Relaxed crystal structures

Na6HgTe3 (I4/mmm), relaxed in r2SCAN+rVV10:
{"group": "I4/mmm", "cell": {"a": 5.205, "c": 21.981}, "sites": [["Hg", "2a", 0, 0, 0], ["Te", "2b", 0, 0, 0.5], ["Te", "4e", 0, 0, 0.1696], ["Na", "4d", 0, 0.5, 0.25], ["Na", "8g", 0, 0.5, 0.0853]]}

BaHgTe (P4/nmm), relaxed in r2SCAN+rVV10:
{"group": "P4/nmm", "origin": 2, "cell": {"a": 4.892, "c": 9.243}, "sites": [["Hg", "2a", 0.75, 0.25, 0], ["Ba", "2c", 0.25, 0.25, 0.3083], ["Te", "2c", 0.25, 0.25, 0.682]]}

Sr2HgTe2 (P4/nmm), relaxed in r2SCAN+rVV10:
{"group": "P4/nmm", "origin": 2, "cell": {"a": 4.677, "c": 15.967}, "sites": [["Hg", "2a", 0.75, 0.25, 0], ["Sr", "2c", 0.25, 0.25, 0.186], ["Te", "2c", 0.25, 0.25, 0.3944], ["Sr", "2c", 0.25, 0.25, 0.604], ["Te", "2c", 0.25, 0.25, 0.8123]]}

Ba9Hg2Te9 (I4/mmm), relaxed in r2SCAN+rVV10:
{"group": "I4/mmm", "cell": {"a": 4.949, "c": 67.565}, "sites": [["Hg", "4d", 0, 0.5, 0.25], ["Ba", "2a", 0, 0, 0], ["Te", "4e", 0, 0, 0.0521], ["Ba", "4e", 0, 0, 0.1041], ["Te", "4e", 0, 0, 0.1563], ["Ba", "4e", 0, 0, 0.208], ["Te", "2b", 0, 0, 0.5], ["Ba", "4e", 0, 0, 0.448], ["Te", "4e", 0, 0, 0.3961], ["Ba", "4e", 0, 0, 0.3441], ["Te", "4e", 0, 0, 0.2927]]}

Ba9Hg2Te9 (P4/mmm), relaxed in r2SCAN+rVV10:
{"group": "P4/mmm", "cell": {"a": 4.945, "c": 33.862}, "sites": [["Hg", "2e", 0, 0.5, 0.5], ["Ba", "1a", 0, 0, 0], ["Te", "2g", 0, 0, 0.1038], ["Ba", "2g", 0, 0, 0.2077], ["Te", "2g", 0, 0, 0.3117], ["Ba", "2g", 0, 0, 0.4147], ["Te", "1c", 0.5, 0.5, 0], ["Ba", "2h", 0.5, 0.5, 0.1038], ["Te", "2h", 0.5, 0.5, 0.2074], ["Ba", "2h", 0.5, 0.5, 0.3113], ["Te", "2h", 0.5, 0.5, 0.4139]]}

Na6HgTe3 (P4/nmm), relaxed in r2SCAN+rVV10:
{"group": "P4/nmm", "origin": 2, "cell": {"a": 5.212, "c": 21.88}, "sites": [["Hg", "2c", 0.25, 0.25, 0.0843], ["Te", "2c", 0.25, 0.25, 0.2563], ["Te", "2c", 0.25, 0.25, 0.5815], ["Te", "2c", 0.25, 0.25, 0.9104], ["Na", "2a", 0.75, 0.25, 0], ["Na", "2b", 0.75, 0.25, 0.5], ["Na", "4f", 0.75, 0.25, 0.1728], ["Na", "4f", 0.75, 0.25, 0.3371]]}

Na16Hg3Te8 (P4/mmm), relaxed in r2SCAN+rVV10:
{"group": "P4/mmm", "cell": {"a": 5.221, "c": 29.211}, "sites": [["Hg", "1a", 0, 0, 0], ["Hg", "2h", 0.5, 0.5, 0.1285], ["Te", "1c", 0.5, 0.5, 0], ["Te", "2g", 0, 0, 0.1315], ["Te", "2h", 0.5, 0.5, 0.257], ["Te", "2g", 0, 0, 0.3783], ["Te", "1d", 0.5, 0.5, 0.5], ["Na", "4i", 0, 0.5, 0.0654], ["Na", "4i", 0, 0.5, 0.1942], ["Na", "4i", 0, 0.5, 0.3176], ["Na", "4i", 0, 0.5, 0.4392]]}

Na16Hg3Te8 (R-3m), relaxed in r2SCAN:
{"group": "R-3m", "cell": {"a": 5.231, "c": 102.647}, "sites": [["Hg", "3a", 0, 0, 0], ["Hg", "6c", 0, 0, 0.3768], ["Te", "6c", 0, 0, 0.0656], ["Te", "6c", 0, 0, 0.1869], ["Te", "6c", 0, 0, 0.3115], ["Te", "6c", 0, 0, 0.4394], ["Na", "6c", 0, 0, 0.0328], ["Na", "6c", 0, 0, 0.0963], ["Na", "6c", 0, 0, 0.1563], ["Na", "6c", 0, 0, 0.2174], ["Na", "6c", 0, 0, 0.2784], ["Na", "6c", 0, 0, 0.3443], ["Na", "6c", 0, 0, 0.409], ["Na", "6c", 0, 0, 0.47]]}

K2HgTe (P4/mmm), relaxed in r2SCAN:
{"group": "P4/mmm", "cell": {"a": 5.81, "c": 12.704}, "sites": [["Hg", "1a", 0, 0, 0], ["Te", "1c", 0.5, 0.5, 0], ["Te", "2g", 0, 0, 0.3204], ["Hg", "2h", 0.5, 0.5, 0.3341], ["K", "4i", 0, 0.5, 0.1619], ["K", "2e", 0, 0.5, 0.5]]}

K16Hg5Te8 (P4/mmm), relaxed in r2SCAN:
{"group": "P4/mmm", "cell": {"a": 5.782, "c": 33.704}, "sites": [["Hg", "1a", 0, 0, 0], ["Hg", "2g", 0, 0, 0.1281], ["Hg", "2h", 0.5, 0.5, 0.2552], ["Te", "1c", 0.5, 0.5, 0], ["Te", "2h", 0.5, 0.5, 0.1352], ["Te", "2g", 0, 0, 0.255], ["Te", "2h", 0.5, 0.5, 0.3789], ["Te", "1b", 0, 0, 0.5], ["K", "4i", 0, 0.5, 0.0662], ["K", "4i", 0, 0.5, 0.1944], ["K", "4i", 0, 0.5, 0.3175], ["K", "4i", 0, 0.5, 0.4394]]}

K16Hg5Te8 (P4/mmm), relaxed in r2SCAN+rVV10:
{"group": "P4/mmm", "cell": {"a": 5.725, "c": 33.395}, "sites": [["Hg", "1a", 0, 0, 0], ["Hg", "2g", 0, 0, 0.1276], ["Hg", "2h", 0.5, 0.5, 0.2543], ["Te", "1c", 0.5, 0.5, 0], ["Te", "2h", 0.5, 0.5, 0.1345], ["Te", "2g", 0, 0, 0.2541], ["Te", "2h", 0.5, 0.5, 0.3783], ["Te", "1b", 0, 0, 0.5], ["K", "4i", 0, 0.5, 0.0659], ["K", "4i", 0, 0.5, 0.1937], ["K", "4i", 0, 0.5, 0.3168], ["K", "4i", 0, 0.5, 0.4391]]}
